Relaxed structures from a DFT study of interstitial Si in YAl3N4 (Cm)

They can include metastable forms and reference structures, such as a clean host or a free molecule. Learned potentials proposed many of the starting structures, and made any amorphous part.

A periodic cell (Al27N36SiY9, charge +2), relaxed in r2SCAN:
73
Lattice="0 -9.8123 0 9.1326 0 5.0285 -8.6343 -4.9061 5.0669" pbc="T T T"
N -0.342 -8.171 1.207
N 0.107 -4.918 1.347
N 0.111 -1.6 1.352
Al 1.276 -8.17 2.044
Al 1.813 -4.924 2.052
Al 1.815 -1.598 2.057
Al -1.35 -11.421 2.491
Al -1.352 -4.909 2.487
Al -1.512 -8.166 2.601
N -1.201 -3.26 3.416
N -1.285 -9.824 3.528
N -1.283 -6.506 3.523
N 4.856 -4.904 3.464
N 4.857 -1.639 3.474
N 5.048 -8.177 3.734
N 1.321 -11.398 3.907
N -4.716 -9.821 3.94
N 1.153 -8.165 3.867
N -4.714 -6.508 3.941
N 1.322 -4.933 3.903
N 7.194 -6.485 3.964
N 7.194 -0.05 3.963
N -4.751 -13.067 4.082
Al -5.683 -11.38 4.227
Al -5.676 -4.947 4.241
Al -5.548 -8.165 4.448
Al 0.445 -3.262 4.372
Al 0.352 -9.807 4.476
Al 0.353 -6.524 4.474
Al 6.408 -4.803 4.594
Al 6.408 -1.734 4.602
Y 3.197 -8.167 4.845
Al 6.554 -8.17 4.855
Y 3.268 -4.894 4.992
Y 3.264 -1.621 4.997
Y -2.591 -13.078 5.142
Y -2.803 -9.85 5.12
Y -8.554 -8.164 5.092
Y -2.799 -6.49 5.114
N -6.254 -14.475 6.2
Si -5.088 -13.054 6.157
N -6.266 -11.658 6.193
N 3.371 -9.745 6.277
N 3.369 -6.583 6.274
N -2.254 -11.434 6.413
N -2.529 -8.17 6.391
N -2.275 -4.909 6.417
N 0.232 -3.267 6.378
N 3.45 -3.26 6.371
N 0.187 -9.738 6.455
N -5.806 -8.166 6.519
N 0.184 -6.594 6.456
N 6.03 -4.894 6.552
N 6.031 -1.628 6.554
N 5.966 -8.165 6.691
Al -0.553 -11.412 7.061
Al 5.016 -9.783 7.126
Al -0.818 -8.169 7.117
Al 5.014 -6.545 7.125
Al -0.567 -4.928 7.059
Al 5.115 -3.261 7.127
Al 1.892 -3.265 7.34
Al 1.891 -9.726 7.374
Al 1.892 -6.603 7.377
Al -3.965 -8.173 7.543
Al -3.124 -11.493 7.982
Al -3.125 -4.863 7.996
N 1.879 -11.42 8.255
N 1.89 -4.914 8.264
N 2.002 -8.166 8.448
N -1.327 -8.173 9.039
Y 0.543 -11.403 10.035
Y 0.542 -4.936 10.031

A periodic cell (Al27N36SiY9, charge +4), relaxed in r2SCAN:
73
Lattice="0 -9.8123 0 9.1326 0 5.0285 -8.6343 -4.9061 5.0669" pbc="T T T"
Y -1.785 -9.814 1.135
N 0.173 -4.899 1.221
N 0.445 -8.436 1.264
N 0.421 -1.353 1.256
Al 1.866 -4.897 2.017
Al 2.306 -8.07 2.156
Al 2.353 -1.721 2.179
Al -1.232 -4.898 2.407
Al -0.254 -8.14 2.957
Al -0.24 -1.656 2.955
N 4.43 -1.644 3.141
N 4.451 -8.148 3.151
N -0.955 -6.517 3.425
N 4.735 -4.899 3.36
N -0.95 -3.276 3.422
N -0.896 -9.806 3.485
N -4.712 -9.8 3.866
N 7.044 -9.802 3.924
N -4.573 -6.572 3.908
N -4.569 -3.217 3.911
N 1.332 -8.118 3.96
N 1.435 -4.896 3.963
N 1.343 -1.674 3.959
Al 6.113 -8.116 4.184
Al 6.108 -1.674 4.176
Al -5.33 -4.895 4.269
Al 6.321 -4.896 4.392
Al -5.557 -11.427 4.461
Al -5.559 -8.176 4.462
Al 0.535 -6.383 4.655
Al 0.536 -3.409 4.654
Y -2.675 -9.805 4.835
Al 0.659 -9.802 4.803
Y -2.598 -6.546 4.929
Y -2.592 -3.246 4.928
Y 3.296 -8.075 5.104
Y 9.024 -6.676 5.065
Y 3.332 -4.9 5.063
Y 9.025 -3.119 5.064
Y 3.301 -1.715 5.12
Si -7.497 -4.903 5.59
N -2.552 -11.4 6.249
N -2.552 -8.207 6.247
N 5.601 -8.246 6.169
N 5.598 -1.546 6.166
N 2.949 -9.799 6.28
N -5.823 -4.898 6.338
N -2.532 -4.897 6.291
N -5.767 -11.364 6.442
N -5.766 -8.243 6.442
N 3.227 -6.458 6.499
N 6.033 -4.895 6.483
N 3.226 -3.342 6.505
N 0.052 -9.802 6.604
N 0.097 -6.498 6.579
N 0.098 -3.293 6.58
Al 4.635 -9.796 7.05
Al -0.908 -11.43 7.115
Al -0.908 -8.173 7.114
Al 5.024 -6.556 7.066
Al 5.024 -3.238 7.069
Al -0.889 -4.896 7.188
Al -4.03 -11.34 7.348
Al -4.027 -8.276 7.345
Al -4.017 -4.89 7.325
Al 1.78 -13.079 7.633
Al 1.712 -9.803 7.626
Al 1.782 -6.528 7.629
N 1.909 -11.446 8.576
N 1.908 -8.159 8.575
N -1.511 -11.467 8.939
N -1.515 -8.133 8.937
N 1.909 -4.897 8.886

A periodic cell (Al27N36SiY9), relaxed in r2SCAN:
73
Lattice="0 -9.8123 0 9.1326 0 5.0285 -8.6343 -4.9061 5.0669" pbc="T T T"
N -0.122 -8.199 1.35
N -0.091 -4.814 1.35
N -0.027 -1.693 1.388
Al 1.634 -4.766 2.035
Al 1.72 -1.647 2.073
Al 1.489 -8.473 2.233
Al -1.466 -4.894 2.542
Al -1.443 -11.485 2.561
Al -1.451 -8.199 2.614
N 4.905 -4.95 3.432
N -1.306 -6.53 3.521
N 4.85 -1.69 3.526
N -1.376 -9.858 3.576
N -1.371 -3.297 3.573
N 5.089 -8.212 3.663
N -4.792 -13.047 3.901
N -4.686 -9.786 3.858
N -4.701 -6.499 3.939
N 1.223 -4.946 3.895
N 1.044 -8.283 4.024
N 7.247 -6.531 4.026
N 1.193 -1.655 3.95
N 7.218 -0.09 3.997
Al -5.666 -11.358 4.165
Al -5.531 -8.162 4.44
Al -5.652 -4.898 4.427
Al 0.316 -6.579 4.486
Al 0.315 -3.311 4.479
Al 0.251 -9.877 4.573
Al 6.431 -4.859 4.637
Al 6.401 -1.769 4.653
Y 3.189 -8.159 4.758
Al 6.548 -8.191 4.817
Y 3.227 -4.941 4.889
Y 3.176 -1.629 4.97
Y -8.513 -11.415 5.132
Y -2.804 -6.514 5.107
Y -8.55 -4.958 5.093
Y -2.887 -13.046 5.24
Y -2.875 -9.95 5.202
N -6.349 -11.041 5.916
N 3.389 -9.742 6.229
N 3.35 -6.593 6.234
N -6.3 -4.943 6.269
N 3.409 -3.31 6.252
N -2.005 -11.495 6.406
N -2.55 -8.202 6.379
N -2.342 -4.912 6.428
N 0.294 -3.37 6.444
N 0.207 -9.736 6.524
N 0.152 -6.601 6.493
N 6.019 -8.164 6.649
N -5.855 -8.137 6.567
N 5.975 -4.914 6.55
N 5.991 -1.658 6.556
Si -5.26 -11.973 6.859
Al -0.355 -11.47 7.148
Al 5.044 -9.779 7.088
Al -0.836 -8.201 7.12
Al 4.995 -6.549 7.115
Al -0.609 -4.939 7.078
Al 5.03 -3.289 7.126
Al 1.925 -9.709 7.362
Al 1.907 -6.586 7.394
Al 1.955 -3.348 7.372
Al -3.971 -8.185 7.556
Al -2.981 -11.516 7.924
Al -3.112 -4.947 8.041
N 1.814 -11.442 8.197
N 2.035 -8.164 8.437
N 1.931 -4.949 8.35
N -1.369 -8.205 9.033
Y 0.541 -8.156 10.049

A periodic cell (Al27N36SiY9, atomic moments summing to 1 μB), relaxed in r2SCAN:
73
Lattice="0 -9.8123 0 9.1326 0 5.0285 -8.6343 -4.9061 5.0669" pbc="T T T"
N -0.127 -8.245 1.308
N -0.083 -4.851 1.362
N -0.046 -1.745 1.397
Si 3.329 -6.988 1.907
Al 1.648 -4.775 2.05
Al 1.71 -1.692 2.067
Al 1.498 -8.566 2.155
Al -1.438 -8.21 2.591
Al -1.453 -4.904 2.558
Al -1.457 -1.692 2.558
N -1.294 -6.557 3.517
N 4.985 -4.821 3.542
N 4.867 -1.654 3.532
N -1.343 -9.866 3.554
N -1.382 -3.301 3.596
N 5.107 -8.193 3.685
N -4.794 -13.06 3.913
N -4.678 -9.801 3.864
N -4.698 -6.51 3.931
N 1.204 -4.93 3.908
N 1.204 -1.665 3.947
N 1.095 -8.287 3.963
N 7.253 -6.503 4.031
N 7.227 -0.076 3.981
Al -5.666 -11.379 4.158
Al -5.526 -8.169 4.425
Al -5.667 -4.919 4.414
Al 0.281 -9.88 4.543
Al 0.332 -6.586 4.465
Al 0.309 -3.304 4.485
Al 6.478 -4.803 4.685
Al 6.421 -1.752 4.652
Y 3.215 -8.172 4.772
Al 6.573 -8.185 4.816
Y 3.234 -4.953 4.862
Y -8.546 -8.192 5.029
Y 3.191 -1.641 4.968
Y -8.503 -11.439 5.123
Y -2.801 -6.497 5.1
Y -8.555 -5.027 5.073
Y -2.911 -13.051 5.236
Y -2.841 -9.887 5.163
N -6.334 -11.042 5.913
N 3.377 -9.754 6.233
N 3.367 -6.594 6.229
N -6.341 -5.043 6.221
N 3.388 -3.328 6.253
N -2.165 -11.457 6.447
N -2.542 -8.17 6.385
N -2.344 -4.9 6.424
N 0.168 -9.751 6.497
N 0.161 -6.598 6.468
N 0.236 -3.328 6.451
N -5.846 -8.159 6.573
N 6.024 -8.173 6.646
N 5.993 -4.908 6.584
N 5.979 -1.662 6.557
Al 5.036 -9.787 7.083
Al -0.829 -8.18 7.126
Al 5.007 -6.549 7.114
Al -0.611 -4.936 7.075
Al 5.012 -3.301 7.128
Al -0.471 -11.458 7.15
Al 1.902 -9.729 7.348
Al 1.915 -6.585 7.376
Al 1.921 -3.332 7.357
Al -3.942 -8.154 7.582
Al -3.059 -11.427 8.021
Al -3.103 -4.918 8.043
N 1.827 -11.437 8.201
N 1.917 -4.944 8.323
N 2.042 -8.171 8.409
N -1.308 -8.161 9.042

A periodic cell (Al27N36SiY9, charge -2), relaxed in r2SCAN:
73
Lattice="0 -9.8123 0 9.1326 0 5.0285 -8.6343 -4.9061 5.0669" pbc="T T T"
Y 0.198 -6.541 0.154
N -0.082 -8.292 1.382
N -0.085 -4.79 1.38
N 0.059 -1.635 1.419
N 2.753 -3.185 1.55
N 2.753 -0.085 1.551
Si 2.656 -6.54 1.704
Al 1.547 -8.483 2.243
Al 1.546 -4.6 2.241
Al 1.765 -1.636 2.161
Al -1.438 -11.449 2.534
Al -1.483 -8.216 2.539
Al -1.484 -4.869 2.539
N -1.382 -9.836 3.548
N 4.91 -8.185 3.468
N -1.298 -6.542 3.463
N 4.911 -4.908 3.467
N -1.381 -3.249 3.55
N 4.698 -1.639 3.475
N -4.727 -9.737 3.821
N -4.733 -3.346 3.818
N -4.675 -6.541 3.94
N 1.152 -11.447 4.039
N 7.316 -6.546 4.05
N 7.218 -3.234 3.978
N 7.218 -0.041 3.978
N 1.051 -8.267 4.081
N 1.052 -4.816 4.08
Al -5.476 -11.448 4.34
Al -5.559 -8.16 4.446
Al -5.559 -4.925 4.443
Al 0.286 -6.541 4.516
Al 6.301 -1.637 4.506
Al 0.226 -9.851 4.634
Al 6.422 -8.191 4.573
Al 6.424 -4.899 4.571
Al 0.226 -3.235 4.635
Y 3.161 -8.132 4.813
Y 3.163 -4.963 4.812
Y 3.134 -11.45 5.038
Y -2.771 -6.545 5.069
Y -2.903 -12.995 5.175
Y -2.9 -9.906 5.18
N -4.438 -11.45 6.019
N 3.348 -9.723 6.246
N 3.347 -3.368 6.24
N 3.293 -6.548 6.268
N -1.999 -11.453 6.395
N -2.582 -8.181 6.41
N -2.583 -4.908 6.408
N 5.981 -8.159 6.522
N 0.045 -6.543 6.542
N 5.979 -4.927 6.521
N 5.964 -1.637 6.495
N 0.211 -9.735 6.619
N 0.211 -3.354 6.618
Al 5.013 -9.761 7.063
Al 4.982 -6.543 7.084
Al 5.012 -3.325 7.061
Al -0.872 -8.191 7.164
Al -0.872 -4.896 7.163
Al -0.48 -11.452 7.29
Al 1.845 -6.547 7.43
Al 1.95 -9.74 7.464
Al 1.95 -3.353 7.463
Al -3.387 -11.453 7.611
Al -4.018 -8.184 7.569
Al -4.019 -4.906 7.567
N 1.956 -11.454 8.338
N 1.99 -8.133 8.475
N 1.99 -4.962 8.475
Y 0.495 -8.127 10.084
Y 0.496 -4.954 10.085

A periodic cell (Al27N36SiY9, charge -1, atomic moments summing to 0.5 μB), relaxed in r2SCAN:
73
Lattice="0 -9.8123 0 9.1326 0 5.0285 -8.6343 -4.9061 5.0669" pbc="T T T"
N -0.099 -8.224 1.339
N -0.12 -4.826 1.365
N -0.068 -1.735 1.408
Si 3.361 -6.959 1.871
Al 1.63 -4.805 2.034
Al 1.693 -1.685 2.073
Al 1.568 -8.495 2.172
Al -1.427 -8.214 2.605
Al -1.473 -4.894 2.571
Al -1.474 -1.693 2.578
N -1.305 -6.551 3.523
N 4.995 -4.82 3.528
N 4.87 -1.652 3.536
N -1.384 -9.868 3.576
N -1.411 -3.3 3.615
N 5.107 -8.184 3.657
N -4.685 -9.803 3.848
N -4.816 -13.067 3.893
N -4.697 -6.519 3.924
N 1.186 -4.934 3.9
N 1.051 -8.297 3.981
N 7.248 -6.5 4.03
N 1.186 -1.669 3.956
N 7.232 -0.073 3.991
Al -5.682 -11.376 4.178
Al -5.526 -8.18 4.43
Al -5.668 -4.928 4.421
Al 0.324 -6.592 4.47
Al 0.291 -3.313 4.496
Al 0.254 -9.879 4.556
Y 3.193 -8.157 4.722
Al 6.479 -4.814 4.676
Al 6.426 -1.751 4.658
Al 6.562 -8.166 4.8
Y 3.231 -4.971 4.828
Y -8.54 -8.178 5.035
Y 3.181 -1.645 4.967
Y -8.511 -11.428 5.133
Y -2.805 -6.499 5.099
Y -8.54 -4.999 5.107
Y -2.879 -9.934 5.214
Y -2.947 -13.028 5.293
N -6.402 -11.03 5.873
N 3.391 -9.746 6.209
N 3.361 -6.598 6.214
N -6.342 -5.05 6.223
N 3.397 -3.346 6.229
N -2.025 -11.469 6.432
N -2.538 -8.179 6.384
N -2.336 -4.906 6.427
N 0.205 -9.733 6.513
N 0.158 -6.601 6.477
N 0.276 -3.362 6.453
N -5.853 -8.159 6.587
N 6.033 -8.172 6.639
N 5.985 -4.913 6.58
N 5.975 -1.667 6.557
Al 5.041 -9.784 7.078
Al -0.82 -8.191 7.127
Al 5.003 -6.554 7.102
Al -0.601 -4.938 7.082
Al 5.009 -3.308 7.126
Al -0.375 -11.462 7.167
Al 1.929 -9.718 7.343
Al 1.916 -6.59 7.373
Al 1.949 -3.357 7.357
Al -3.941 -8.151 7.583
Al -3.045 -11.425 7.942
Al -3.097 -4.917 8.045
N 1.806 -11.446 8.172
N 1.917 -4.96 8.334
N 2.049 -8.17 8.413
N -1.304 -8.16 9.044

A periodic cell (Al27N36SiY9, charge +1, atomic moments summing to 0.5 μB), relaxed in r2SCAN:
73
Lattice="0 -9.8123 0 9.1326 0 5.0285 -8.6343 -4.9061 5.0669" pbc="T T T"
N -0.405 -8.17 1.187
N 0.067 -4.902 1.341
N 0.07 -1.62 1.345
Al 1.777 -4.928 2.045
Al 1.779 -1.59 2.048
Al 1.213 -8.17 2.084
Al -1.385 -4.898 2.489
Al -1.384 -1.624 2.491
Al -1.527 -8.168 2.641
N -1.242 -3.262 3.448
N -1.315 -9.844 3.539
N -1.312 -6.491 3.536
N 4.894 -4.907 3.452
N 4.893 -1.624 3.455
N 5.168 -8.172 3.828
N 1.29 -11.397 3.9
N -4.719 -9.837 3.941
N 1.044 -8.168 3.905
N -4.718 -6.494 3.941
N 1.289 -4.934 3.898
N -4.69 -3.258 3.855
Al -5.63 -11.459 4.255
Al -5.627 -4.871 4.258
Al -5.539 -8.166 4.444
Al 0.409 -3.261 4.392
Al 0.317 -9.82 4.496
Al 0.318 -6.514 4.494
Al 6.438 -4.801 4.597
Al 6.437 -1.727 4.599
Y 3.192 -8.167 4.741
Al 6.666 -8.169 4.934
Y 3.263 -4.926 4.935
Y 3.263 -1.596 4.938
Y -2.733 -13.075 5.116
Y -2.82 -9.865 5.137
Y -8.548 -8.169 5.069
Y -2.817 -6.474 5.133
N -6.311 -14.506 6.2
N -6.316 -11.631 6.195
N 3.369 -9.725 6.233
N 3.369 -6.61 6.23
N 3.433 -3.262 6.244
N -2.263 -11.467 6.415
N -2.516 -8.169 6.379
N -2.271 -4.873 6.416
N 0.256 -3.264 6.386
N 0.184 -9.751 6.468
N -5.819 -8.166 6.529
N 0.183 -6.583 6.468
N 6.024 -4.902 6.518
N 6.024 -1.62 6.518
Si -5.158 -13.059 6.594
N 5.966 -8.167 6.736
Al -0.55 -11.43 7.06
Al 5.002 -9.784 7.117
Al -0.807 -8.168 7.112
Al 5.002 -6.549 7.116
Al -0.555 -4.908 7.059
Al 5.082 -3.261 7.071
Al 1.937 -3.263 7.311
Al 1.917 -9.738 7.365
Al 1.918 -6.596 7.364
Al -3.941 -8.17 7.547
Al -3.06 -14.652 8.028
Al -3.06 -11.505 8.024
N 1.927 -11.431 8.243
N 1.932 -4.904 8.245
N 2.019 -8.167 8.434
N -1.376 -11.37 9.026
N -1.317 -8.169 9.027
N -1.375 -4.971 9.025
Y 0.603 -11.393 10.029
Y 0.604 -4.943 10.028

A periodic cell (Al27N36SiY9, charge +3, atomic moments summing to 0.6 μB), relaxed in r2SCAN:
73
Lattice="0 -9.8123 0 9.1326 0 5.0285 -8.6343 -4.9061 5.0669" pbc="T T T"
Y -1.668 -9.803 1.128
N 0.17 -4.898 1.22
N 0.555 -8.427 1.278
N 0.552 -1.368 1.279
Al 1.872 -4.897 2.011
Al 2.35 -8.07 2.162
Al 2.358 -1.725 2.166
Al -1.235 -4.898 2.412
Al -0.248 -8.127 2.931
Al -0.245 -1.667 2.932
N 4.439 -8.147 3.146
N 4.433 -1.647 3.145
N -0.946 -6.505 3.434
N 4.737 -4.898 3.359
N -0.945 -3.289 3.43
N -0.88 -9.804 3.475
N -4.725 -9.801 3.841
N 7.029 -9.802 3.915
N -4.573 -6.582 3.897
N -4.571 -3.207 3.899
N 1.329 -8.111 3.966
N 1.441 -4.897 3.963
N 1.33 -1.684 3.967
Al 6.105 -8.122 4.232
Al 6.103 -1.669 4.232
Al -5.31 -4.895 4.26
Al 6.318 -4.896 4.391
Al -5.57 -11.42 4.458
Al -5.57 -8.183 4.458
Al 0.541 -6.386 4.66
Al 0.542 -3.408 4.66
Y -2.679 -9.802 4.804
Al 0.664 -9.802 4.807
Y -2.598 -6.547 4.919
Y -2.595 -3.245 4.918
Y 3.288 -8.082 5.118
Y 8.989 -6.696 5.094
Y 3.334 -4.895 5.063
Y 8.99 -3.099 5.095
Y 3.287 -1.716 5.12
Si -7.433 -4.899 5.603
N 5.505 -11.353 6.145
N 5.505 -8.251 6.145
N -2.553 -11.392 6.231
N -2.553 -8.212 6.231
N 2.899 -9.805 6.282
N -5.75 -4.898 6.317
N -2.53 -4.896 6.275
N -5.747 -11.353 6.442
N -5.745 -8.254 6.44
N 3.2 -6.449 6.5
N 6.021 -4.897 6.482
N 3.201 -3.348 6.504
N 0.035 -9.801 6.612
N 0.089 -6.497 6.588
N 0.088 -3.293 6.588
Al 4.642 -9.8 7.007
Al -0.919 -11.427 7.118
Al -0.919 -8.174 7.118
Al 5.005 -6.575 7.054
Al 5.006 -3.218 7.056
Al -0.903 -4.896 7.192
Al -4.016 -11.337 7.348
Al -4.015 -8.272 7.348
Al -4.001 -4.896 7.33
Al 1.77 -13.08 7.641
Al 1.69 -9.803 7.644
Al 1.771 -6.527 7.639
N 1.883 -11.453 8.595
N 1.882 -8.153 8.595
N -1.53 -11.466 8.935
N -1.53 -8.136 8.934
N 1.923 -4.897 8.889

A periodic cell (Al27N36SiY9, charge -2), relaxed in r2SCAN:
73
Lattice="0 -9.8123 0 9.1326 0 5.0285 -8.6343 -4.9061 5.0669" pbc="T T T"
N 0.209 -4.868 1.392
N 0.211 -1.557 1.387
N 0.059 -8.085 1.476
N 2.782 -3.189 2.365
Al 1.721 -1.585 2.447
N 2.698 -9.672 2.489
Al 1.585 -7.966 2.507
Al -1.326 -4.883 2.508
Al 1.721 -4.815 2.466
Al -1.323 -1.613 2.48
Al -1.41 -8.143 2.565
Al 4.668 -6.536 2.646
N 2.752 -6.426 2.62
Al 4.686 -3.233 2.655
Al -5.419 -8.323 3.331
N -1.361 -9.81 3.506
N 4.997 -4.87 3.537
N -4.496 -3.385 3.474
N -1.3 -3.226 3.45
N 5.004 -1.557 3.518
N 5.033 -8.135 3.601
N -4.612 -6.695 3.561
N -1.418 -6.487 3.558
N -4.598 -9.959 3.699
Al -5.474 -5.011 3.741
Al -5.432 -11.659 3.816
N 1.066 -11.387 4.216
N 0.993 -4.853 4.225
N 0.961 -8.119 4.259
Al 6.563 -4.906 4.488
Al 6.589 -1.589 4.478
Al 0.195 -9.781 4.618
Al 6.601 -8.176 4.552
Al 0.221 -3.214 4.613
Al 0.154 -6.481 4.661
Y 3.175 -8.212 4.762
Y 3.182 -4.969 4.793
Y 3.236 -1.585 4.821
Y -8.22 -14.608 5.114
Y -2.842 -13.117 5.119
Y -8.321 -11.438 5.096
Y -2.877 -9.801 5.11
Y -8.378 -8.122 5.08
Y -3.011 -6.461 5.138
Si -5.434 -13.884 5.891
N 3.406 -3.26 6.104
N 3.399 -6.614 6.179
N 3.409 -9.76 6.294
N -2.606 -11.437 6.437
N -2.622 -8.129 6.413
N 6.168 -4.944 6.384
N 6.168 -1.66 6.377
N 0.03 -13.031 6.54
N 6.123 -8.223 6.466
N -2.379 -4.901 6.47
N -0.038 -9.815 6.554
N 0.019 -6.567 6.572
Al 5.189 -6.566 6.828
Al 5.194 -3.312 6.771
Al 5.215 -9.91 6.884
Al -0.891 -11.455 7.189
Al -0.899 -8.156 7.167
Al 1.795 -6.593 7.213
Al -0.726 -4.893 7.223
Al 1.836 -3.295 7.185
Al 1.755 -9.878 7.258
Al -3.772 -14.614 7.687
N 1.933 -4.952 8.072
N 1.988 -11.505 8.196
N 1.923 -8.239 8.217
N -1.157 -11.438 9.088
N -1.196 -8.157 9.064
N -1.107 -4.876 9.112

A periodic cell (Al27N36SiY9, charge +4), relaxed in HSE06:
73
Lattice="0 -9.8123 0 9.1326 0 5.0285 -8.6343 -4.9061 5.0669" pbc="T T T"
Y -1.802 -9.812 1.129
N 0.167 -4.898 1.221
N 0.432 -8.432 1.259
N 0.411 -1.355 1.251
Al 1.862 -4.896 2.02
Al 2.311 -8.068 2.156
Al 2.351 -1.719 2.176
Al -1.229 -4.899 2.416
Al -0.254 -8.141 2.958
Al -0.243 -1.657 2.954
N 4.427 -1.645 3.146
N 4.446 -8.149 3.154
N -0.957 -6.521 3.436
N 4.732 -4.899 3.368
N -0.952 -3.276 3.434
N -0.902 -9.807 3.486
N -4.701 -9.799 3.867
N 7.039 -9.801 3.927
N -4.566 -6.571 3.906
N -4.561 -3.216 3.908
N 1.335 -8.12 3.959
N 1.438 -4.897 3.969
N 1.341 -1.673 3.957
Al 6.112 -8.115 4.179
Al 6.107 -1.674 4.17
Al -5.328 -4.894 4.264
Al 6.322 -4.895 4.394
Al -5.553 -11.426 4.459
Al -5.556 -8.175 4.459
Al 0.537 -6.382 4.661
Al 0.539 -3.411 4.661
Y -2.672 -9.805 4.843
Al 0.655 -9.803 4.803
Y -2.598 -6.548 4.933
Y -2.591 -3.245 4.932
Y 3.294 -8.08 5.103
Y 9.033 -6.672 5.061
Y 3.332 -4.901 5.064
Y 9.032 -3.122 5.061
Y 3.296 -1.713 5.115
Si -7.499 -4.9 5.585
N -2.552 -11.401 6.248
N 5.598 -8.251 6.163
N -2.552 -8.208 6.247
N 5.593 -1.541 6.157
N 2.95 -9.801 6.276
N -5.827 -4.895 6.34
N -2.532 -4.897 6.288
N -5.767 -11.361 6.443
N -5.767 -8.243 6.442
N 3.224 -6.464 6.488
N 6.031 -4.895 6.484
N 3.225 -3.336 6.493
N 0.052 -9.802 6.606
N 0.098 -6.498 6.584
N 0.098 -3.293 6.585
Al 4.632 -9.798 7.048
Al -0.909 -11.431 7.117
Al -0.908 -8.172 7.115
Al 5.022 -6.557 7.062
Al 5.023 -3.236 7.064
Al -0.889 -4.896 7.191
Al -4.025 -8.278 7.347
Al -4.012 -4.892 7.328
Al -4.027 -11.338 7.351
Al 1.787 -13.077 7.629
Al 1.718 -9.804 7.624
Al 1.788 -6.532 7.627
N 1.911 -11.447 8.576
N 1.909 -8.161 8.575
N -1.505 -11.467 8.943
N -1.509 -8.132 8.941
N 1.916 -4.898 8.881

A periodic cell (Al27N36SiY9, charge +3, net moment 1 μB), relaxed in HSE06:
73
Lattice="0 -9.8123 0 9.1326 0 5.0285 -8.6343 -4.9061 5.0669" pbc="T T T"
Y -1.681 -9.803 1.122
N 0.165 -4.898 1.218
N 0.541 -8.424 1.276
N 0.538 -1.368 1.276
Al 1.869 -4.896 2.013
Al 2.35 -8.066 2.159
Al 2.356 -1.725 2.163
Al -1.231 -4.899 2.419
Al -0.248 -8.129 2.936
Al -0.246 -1.665 2.936
N 4.435 -8.147 3.15
N 4.43 -1.647 3.149
N -0.949 -6.509 3.442
N 4.734 -4.898 3.366
N -0.947 -3.287 3.438
N -0.889 -9.804 3.477
N -4.713 -9.8 3.843
N 7.028 -9.801 3.919
N -4.565 -6.581 3.895
N -4.562 -3.208 3.896
N 1.329 -8.112 3.967
N 1.443 -4.897 3.968
N 1.329 -1.682 3.967
Al 6.105 -8.121 4.23
Al 6.103 -1.669 4.229
Al -5.309 -4.894 4.254
Al 6.319 -4.895 4.392
Al -5.564 -11.42 4.455
Al -5.566 -8.183 4.455
Al 0.542 -6.385 4.666
Al 0.544 -3.408 4.665
Y -2.678 -9.802 4.811
Al 0.662 -9.802 4.811
Y -2.597 -6.55 4.923
Y -2.594 -3.245 4.923
Y 3.287 -8.086 5.116
Y 8.997 -6.694 5.089
Y 3.333 -4.895 5.063
Y 8.998 -3.099 5.091
Y 3.286 -1.714 5.118
Si -7.435 -4.897 5.599
N 5.504 -11.35 6.138
N 5.503 -8.255 6.138
N -2.553 -11.393 6.23
N -2.554 -8.213 6.231
N 2.902 -9.805 6.276
N -5.755 -4.896 6.317
N -2.53 -4.897 6.272
N -5.747 -11.35 6.441
N -5.747 -8.254 6.44
N 3.197 -6.453 6.489
N 6.019 -4.897 6.481
N 3.199 -3.344 6.493
N 0.035 -9.801 6.615
N 0.088 -6.498 6.592
N 0.088 -3.293 6.592
Al 4.643 -9.801 7.005
Al 5.002 -6.576 7.05
Al -0.92 -11.429 7.12
Al -0.92 -8.174 7.12
Al 5.004 -3.217 7.051
Al -0.903 -4.896 7.195
Al -3.998 -4.896 7.332
Al -4.014 -11.335 7.35
Al -4.015 -8.274 7.351
Al 1.775 -13.078 7.639
Al 1.697 -9.804 7.64
Al 1.775 -6.53 7.637
N 1.887 -11.453 8.595
N 1.884 -8.156 8.595
N -1.524 -11.465 8.938
N -1.525 -8.136 8.938
N 1.928 -4.898 8.886

A periodic cell (Al27N36SiY9, charge +2), relaxed in HSE06:
73
Lattice="0 -9.8123 0 9.1326 0 5.0285 -8.6343 -4.9061 5.0669" pbc="T T T"
N -0.347 -8.171 1.203
N 0.103 -4.92 1.34
N 0.107 -1.603 1.344
Al 1.267 -8.17 2.039
Al 1.806 -4.919 2.052
Al 1.809 -1.602 2.055
Al -1.347 -11.424 2.49
Al -1.348 -4.913 2.489
Al -1.511 -8.17 2.601
N -1.204 -3.263 3.421
N -1.285 -9.827 3.531
N -1.283 -6.511 3.527
N 4.856 -4.902 3.472
N 4.857 -1.637 3.478
N 5.043 -8.175 3.733
N 1.327 -11.396 3.906
N -4.712 -9.822 3.944
N 1.165 -8.164 3.864
N -4.711 -6.506 3.945
N 1.326 -4.931 3.904
N 7.196 -6.484 3.966
N 7.197 -0.045 3.964
N -4.744 -13.068 4.096
Al -5.687 -11.38 4.224
Al -5.684 -4.948 4.234
Al -5.547 -8.164 4.449
Al 0.445 -3.259 4.368
Al 0.356 -9.804 4.474
Al 0.357 -6.525 4.472
Al 6.409 -4.799 4.6
Al 6.409 -1.73 4.605
Y 3.201 -8.167 4.853
Al 6.55 -8.168 4.856
Y 3.269 -4.898 4.992
Y 3.267 -1.62 4.995
Y -2.588 -13.075 5.147
Y -2.8 -9.85 5.121
Y -8.555 -8.167 5.089
Y -2.796 -6.491 5.116
Si -5.092 -13.061 6.148
N -6.259 -14.473 6.195
N -6.266 -11.665 6.191
N 3.37 -9.75 6.275
N 3.368 -6.581 6.272
N -2.26 -11.432 6.412
N -2.531 -8.17 6.385
N -2.271 -4.909 6.413
N 0.234 -3.264 6.374
N 3.451 -3.26 6.365
N 0.188 -9.735 6.454
N -5.812 -8.166 6.521
N 0.187 -6.597 6.454
N 6.029 -4.892 6.557
N 6.029 -1.628 6.558
N 5.963 -8.165 6.695
Al -0.552 -11.409 7.054
Al 5.014 -9.786 7.127
Al -0.822 -8.168 7.117
Al 5.013 -6.543 7.127
Al -0.56 -4.927 7.052
Al 5.114 -3.26 7.132
Al 1.896 -3.266 7.337
Al 1.892 -9.727 7.375
Al 1.893 -6.607 7.377
Al -3.957 -8.172 7.55
Al -3.12 -11.491 7.985
Al -3.12 -4.861 7.992
N 1.873 -11.422 8.258
N 1.879 -4.916 8.264
N 2.001 -8.168 8.451
N -1.324 -8.17 9.043
Y 0.54 -11.402 10.036
Y 0.538 -4.937 10.033
